Relaxed crystal structures

La3BiO6 (R-3), relaxed in HSE06:
{"group": "R-3", "cell": {"a": 10.218, "c": 11.937}, "sites": [["La", "18f", 0.0388, 0.2653, 0.2091], ["Bi", "3a", 0, 0, 0], ["Bi", "3b", 0, 0, 0.5], ["O", "18f", 0.0279, 0.1876, 0.8711], ["O", "18f", 0.0293, 0.2195, 0.4045]]}

La3BiO6 (Ibca), relaxed in HSE06:
{"group": "Ibca", "cell": {"a": 11.253, "b": 11.264, "c": 11.324}, "sites": [["La", "8b", 0.25, 0.25, 0.25], ["La", "8d", 0.25, 0.0268, 0], ["La", "8e", 0, 0.25, 0.03], ["Bi", "8c", 0.47, 0, 0.25], ["O", "16f", 0.1092, 0.1476, 0.8791], ["O", "16f", 0.119, 0.1068, 0.1506], ["O", "16f", 0.1507, 0.1237, 0.6099]]}

La2ZnO4 (Cmce), relaxed in HSEsol:
{"group": "Cmce", "cell": {"a": 5.44, "b": 12.444, "c": 5.627}, "sites": [["La", "8f", 0, 0.3626, 0.0153], ["Zn", "4a", 0, 0, 0], ["O", "8e", 0.25, 0.0165, 0.25], ["O", "8f", 0, 0.1819, 0.9324]]}

La3BiO6 (R-3), relaxed in r2SCAN:
{"group": "R-3", "cell": {"a": 10.253, "c": 11.95}, "sites": [["La", "18f", 0.0389, 0.2656, 0.2087], ["Bi", "3a", 0, 0, 0], ["Bi", "3b", 0, 0, 0.5], ["O", "18f", 0.028, 0.1879, 0.8713], ["O", "18f", 0.0287, 0.2192, 0.4045]]}
